Relaxed structures: amorphous SiO2/HfO2 with an oxide layer of 75% In and 25% Y

Each slab has the added oxide between SiO2 below and HfO2 above. Learned potentials melted, quenched and relaxed it. DFT then relaxed only its middle, for up to 12 steps.

A slab (Hf24In6O108Si24Y2), relaxed in r2SCAN:
164
Lattice="10.5 0 0 0 10.5 0 0 0 29" pbc="T T F"
O 7.371 4.934 5.193
O 4.651 5.591 5.165
O 1.428 1.684 5.441
O 9.384 2.866 5.435
O 2.756 3.813 5.402
O 6.246 7.569 5.38
O 9.777 0.232 5.705
Si 6.162 5.963 5.683
O 4.251 1.66 5.867
Si 10.389 1.69 6.009
O 6.855 2.518 6.045
Si 8.045 3.649 6.022
Si 3.29 5.213 5.984
O 2.093 6.323 5.996
O 6.211 10.37 6.006
Si 2.782 2.344 6.089
O 8.3 8.687 6.153
O 0.492 8.458 6.343
Si 6.706 8.83 6.326
Si 5.757 1.38 6.481
Si 9.676 9.382 6.589
Si 1.117 7.121 7.035
O 6.214 5.723 7.288
O 8.59 4.231 7.462
O 3.717 4.89 7.514
O 10.267 6.33 7.521
O 10.495 1.789 7.641
O 2.528 2.356 7.708
O 6.161 8.542 7.823
O 5.701 1.542 8.093
O 9.468 9.701 8.159
O 0.676 4.146 8.325
Si 9.78 4.975 8.287
Si 5.046 5.304 8.32
O 2.06 7.514 8.306
Si 1.121 2.605 8.482
Si 5.275 8.262 9.133
O 3.886 9.109 9.117
O 5.493 4.042 9.17
O 4.939 6.667 9.241
Si 5.573 2.463 9.398
Si 2.435 8.499 9.499
Si 10.123 9.264 9.563
O 1.237 9.592 9.573
O 9.191 5.225 9.757
O 9.873 7.694 9.773
O 4.228 1.965 10.142
O 1.114 2.187 10.075
O 6.826 2.283 10.412
O 6.076 8.863 10.44
Si 9.535 6.449 10.761
O 2.579 7.644 10.859
O 9.502 9.946 10.88
O 0.429 6.144 11.533
Si 4.066 1.574 11.686
Si 1.094 2.121 11.733
O 8.364 6.762 11.771
Si 5.854 9.738 11.778
O 4.415 10.485 11.838
Si 6.83 2.143 12.024
Si 1.546 7.192 12.03
O 6.939 0.468 12.179
O 2.667 2.042 12.241
O 4.896 5.961 12.284
Si 10.276 9.803 12.327
O 0.521 0.732 12.421
O 5.233 2.427 12.523
O 0.362 3.263 12.542
O 0.821 8.573 12.463
In 6.7 6.718 12.803
O 7.841 2.911 12.922
O 6.202 8.803 13.042
O 2.371 6.399 13.169
Si 3.917 6.135 13.549
O 9.189 9.559 13.468
Hf 7.509 10.178 14.216
Y 9.639 2.81 14.273
O 4.405 7.354 14.527
O 4.218 4.896 14.637
O 6.983 6.204 14.769
O 5.643 0.876 14.866
In 4.838 2.839 14.859
O 8.375 1.182 15.101
O 2.824 10.224 15.144
In 4.6 9.448 15.533
O 9.538 4.339 15.807
O 6.867 9.313 15.855
Hf 5.326 6.195 16.046
In 8.653 6.16 16.069
O 0.297 2.148 16.28
O 6.342 3.448 16.272
In 1.975 0.976 16.402
O 3.386 2.655 16.36
O 9.644 7.893 16.376
Y 6.964 1.218 16.75
O 4.897 7.907 16.936
O 6.894 6.348 17.366
Hf 10.173 3.404 17.698
O 4.711 5.081 17.769
O 5.384 10.445 17.814
O 1.066 10.086 17.86
Hf 6.567 8.614 18.005
Hf 9.952 8.768 18.049
O 8.382 10.276 17.969
O 1.436 4.354 18.082
O 8.704 4.881 18.077
Hf 3.384 3.54 18.198
Hf 6.686 4.137 18.17
O 7.997 2.462 18.368
O 2.826 1.705 18.792
O 5.261 2.672 18.871
O 8.263 7.965 18.976
O 0.008 7.092 19.051
O 10.438 1.967 19.211
O 2.763 7.157 19.199
Hf 1.416 0.519 19.613
Hf 4.816 0.755 19.555
Hf 8.602 0.906 19.625
Hf 1.468 5.831 19.632
O 5.711 8.078 19.602
Hf 8.648 6.136 19.684
In 4.601 6.432 19.659
O 6.773 5.075 20.006
O 6.714 0.163 20.094
O 3.203 4.604 20.084
O 10.116 10.016 20.107
O 10.147 4.823 20.213
O 3.203 10.145 20.171
O 1.432 0.803 21.78
O 4.926 0.802 21.774
O 8.435 0.805 21.772
O 1.432 6.052 21.777
O 4.929 6.053 21.776
O 8.433 6.056 21.774
O 1.43 3.53 21.97
O 4.927 3.531 21.965
O 8.429 3.533 21.967
O 1.432 8.778 21.968
O 4.928 8.781 21.972
O 8.432 8.785 21.968
Hf 6.679 4.65 22.26
Hf 10.179 4.65 22.26
Hf 3.179 4.651 22.261
Hf 3.18 9.899 22.265
Hf 6.68 9.898 22.259
Hf 10.183 9.901 22.261
Hf 1.429 2.065 23.362
Hf 4.928 2.064 23.355
Hf 8.43 2.063 23.355
Hf 1.43 7.314 23.36
Hf 4.93 7.314 23.36
Hf 8.431 7.317 23.356
O 3.181 0.776 23.734
O 6.681 0.775 23.725
O 10.18 0.775 23.732
O 3.179 6.025 23.732
O 6.681 6.025 23.728
O 10.18 6.027 23.728
O 3.18 3.217 23.788
O 6.677 3.214 23.781
O 10.177 3.216 23.785
O 3.179 8.466 23.792
O 6.68 8.466 23.785
O 10.181 8.468 23.786

A slab (Hf24In6O108Si24Y2), relaxed in r2SCAN:
164
Lattice="10.5 0 0 0 10.5 0 0 0 29" pbc="T T F"
O 0.847 8.879 5.093
O 0.932 1.259 5.309
O 0.265 6.257 5.42
O 2.784 7.264 5.435
Si 1.23 7.497 5.863
Si 0.783 10.255 5.944
O 1.045 3.868 6.014
O 5.348 8.243 6.045
O 8.918 4.305 6.082
O 4.71 5.647 6.173
Si 10.377 4.962 6.327
Si 4.135 7.156 6.292
Si 1.398 2.364 6.438
O 9.794 10.191 6.54
O 8.168 1.87 6.664
O 2.973 2.084 6.739
O 4.761 0.127 6.83
O 6.418 3.913 6.86
Si 7.937 3.423 7.037
O 7.31 9.97 7.045
O 2.071 10.156 6.962
Si 5.804 9.42 7.113
Si 8.584 0.428 7.287
Si 3.33 0.616 7.369
Si 5.347 4.935 7.489
O 1.03 7.616 7.493
O 0.608 2.029 7.819
O 10.328 5.417 7.889
O 3.703 7.353 7.851
O 4.253 4.157 8.398
O 5.888 6.121 8.511
O 8.192 3.64 8.61
O 5.713 8.797 8.617
Si 0.256 6.779 8.658
O 9.165 0.664 8.809
Si 4.938 7.411 8.908
O 3.46 0.611 8.976
Si 10.433 1.598 9.249
O 9.577 7.62 9.361
O 1.296 6.34 9.829
Si 3.937 3.751 9.983
O 1.036 0.762 10.122
O 9.99 2.889 10.131
Si 8.696 3.887 10.148
Si 2.641 0.885 10.311
O 4.279 7.599 10.309
O 2.926 2.521 10.452
O 8.962 5.442 10.468
O 3.399 5.115 10.693
O 5.288 3.369 10.757
Si 8.992 7.051 10.801
O 7.477 7.71 10.98
Si 2.18 6.092 11.123
O 3.242 10.128 11.214
O 7.676 3.516 11.396
Si 3.786 8.619 11.459
O 2.501 7.624 11.832
O 9.914 7.376 12.048
Si 6.171 3.616 12.084
Si 6.793 8.37 12.299
O 5.112 8.543 12.382
O 1.633 5.383 12.488
O 10.047 2.623 12.856
O 5.657 4.994 12.875
O 7.268 9.776 12.899
O 6.227 2.506 13.264
O 2.027 0.738 13.443
In 0.905 7.242 13.457
O 7.101 7.321 13.532
In 1.318 2.653 13.698
In 3.593 5.094 13.712
In 8.321 2.433 13.767
O 3.195 3.203 14.189
O 0.721 9.119 14.444
O 2.885 6.844 14.486
O 8.155 4.484 14.571
Hf 6.659 5.819 14.748
Si 1.819 10.322 14.717
In 6.604 9.188 14.811
O 10.351 6.609 15.188
O 3.158 9.623 15.283
O 7.575 1.751 15.497
Y 5.346 2.085 15.556
O 5.121 4.678 15.552
O 5.604 7.425 15.746
O 0.267 3.297 15.776
O 1.098 0.775 15.903
O 8.386 9.45 15.864
Hf 9.533 5.055 16.004
O 5.794 0.026 16.087
Hf 3.353 7.834 16.22
In 10.184 8.496 16.183
O 7.733 6.163 16.497
Si 0.455 1.993 16.765
Si 4.318 4.721 17.011
Hf 7.661 0.443 17.123
O 3.166 5.856 17.106
O 1.608 8.313 17.21
O 3.984 3.163 17.262
O 9.48 1.598 17.378
O 6.293 1.913 17.705
O 10.038 5.337 17.842
O 4.563 8.281 17.801
Hf 6.425 7.226 17.863
O 5.326 5.442 18.135
O 9.86 9.228 18.12
O 1.174 2.206 18.209
O 7.051 9.136 18.319
Hf 1.265 8.966 19.131
O 2.795 10.336 19.173
Y 3.242 2.383 19.328
O 8.201 3.513 19.346
O 7.977 6.95 19.258
O 8.159 0.697 19.377
Hf 9.889 1.998 19.442
Hf 6.64 2.209 19.575
O 2.717 4.358 19.613
Hf 9.197 5.274 19.571
Hf 3.747 5.938 19.579
Hf 8.666 8.906 19.628
Hf 4.401 9.235 19.563
O 2.74 7.682 19.714
O 5.378 7.376 20.043
O 0.199 0.222 20.075
O 5.382 0.483 20.05
O 5.327 3.591 20.08
O 0.056 3.827 20.133
O 10.426 7.592 20.061
O 4.062 2.122 21.687
O 9.309 2.12 21.684
O 4.057 5.614 21.689
O 9.306 5.614 21.691
O 4.06 9.113 21.691
O 9.308 9.111 21.689
O 1.334 2.117 21.884
O 6.585 2.115 21.879
O 1.332 5.616 21.893
O 6.583 5.614 21.887
O 1.334 9.113 21.887
O 6.584 9.114 21.884
Hf 0.222 0.365 22.171
Hf 5.472 0.365 22.173
Hf 0.219 3.865 22.176
Hf 5.468 3.864 22.172
Hf 0.219 7.365 22.179
Hf 5.469 7.363 22.173
Hf 2.806 2.116 23.271
Hf 8.056 2.116 23.268
Hf 2.805 5.614 23.276
Hf 8.054 5.613 23.274
Hf 2.805 9.113 23.274
Hf 8.054 9.113 23.272
O 4.099 0.367 23.643
O 9.348 0.367 23.638
O 4.097 3.864 23.646
O 9.348 3.864 23.648
O 4.096 7.364 23.644
O 9.346 7.365 23.649
O 1.659 0.366 23.697
O 6.909 0.367 23.697
O 1.657 3.863 23.703
O 6.907 3.864 23.697
O 1.656 7.367 23.707
O 6.906 7.365 23.7
